Relaxed point defects in Sr5Bi3O (Pnma)

Each is one defect in a periodic cell, named by the atoms that it adds and removes. Nearby atoms may have rearranged, and its site needn't be the most stable one. Unless it was free, the lattice is the bulk crystal's, which may come from another functional.

One Sr vacancy (Bi24O8Sr39), relaxed in r2SCAN:
71
Lattice="0 -10.398 -9.1292 0 10.398 -9.1292 13.1917 0 27.3877" pbc="T T T"
Sr 0.221 2.62 -13.36
Bi 2.284 -0.123 -12.615
Bi 3.452 0.867 -9.921
Bi 0.427 -2.645 -8.214
Bi 0.442 7.804 -8.207
Sr 0.831 -9.745 -7.424
Sr 0.841 -5.861 -7.38
Sr 0.765 0.566 -7.326
Sr 0.599 4.67 -7.114
O 1.298 2.595 -6.334
O 1.38 -7.823 -6.25
Sr 3.541 -2.888 -6.084
Sr 3.508 2.585 -5.619
Sr 0.066 2.533 -4.29
Bi 2.34 -0.232 -4.011
Bi 2.344 5.365 -3.993
Bi 2.325 -5.037 -3.545
Sr 5.687 -0.569 -2.871
O 5.236 -2.623 -1.7
Sr 3.027 2.617 -1.563
Sr 2.931 7.51 -1.381
Sr 2.927 -2.303 -1.345
Bi 2.401 -6.663 -0.947
Sr 6.727 2.603 -0.251
Sr 6.591 -2.352 0.179
Bi 4.288 0.228 0.761
Bi 4.283 4.989 0.761
O 7.897 2.618 1.753
Sr 7.482 0.59 2.779
Sr 7.457 4.651 2.762
Sr 3.549 -2.298 3.112
Sr 3.69 2.581 3.343
Bi 6.846 -2.675 3.596
Bi 6.835 7.887 3.626
Bi 6.324 -7.802 5.341
Bi 6.408 2.63 5.33
Sr 9.523 -2.648 5.815
Sr 9.618 2.597 6.118
Sr 5.731 -4.628 6.257
Sr 5.825 -0.606 6.264
Sr 5.811 5.831 6.271
O 5.244 -2.587 7.377
Bi 8.903 -5.03 8.377
Bi 8.791 -0.238 8.425
Bi 8.694 5.416 8.443
Sr 6.763 2.489 8.755
Sr 6.546 -2.753 9.303
Sr 10.238 2.595 10.33
Sr 10.183 -7.758 10.516
Sr 10.209 7.831 10.745
Sr 10.207 -2.624 10.758
O 7.863 2.574 10.819
Sr 7.735 4.608 11.949
Sr 7.774 0.587 12.019
Bi 11.004 4.998 12.94
Bi 10.859 -5.364 13.033
Bi 11.061 0.206 12.963
Sr 13.035 -2.653 13.546
Sr 9.539 -2.517 14.972
Sr 9.654 2.647 15.277
O 11.826 -2.616 15.529
O 11.812 7.821 15.501
Sr 12.153 9.847 16.536
Sr 12.129 -4.66 16.553
Sr 12.369 -0.623 16.551
Sr 12.273 5.842 16.573
Bi 12.885 -7.799 17.379
Bi 9.005 -0.089 17.514
Bi 12.743 2.636 17.461
Bi 10.89 0.17 22.1
Sr 13.01 -2.554 22.635
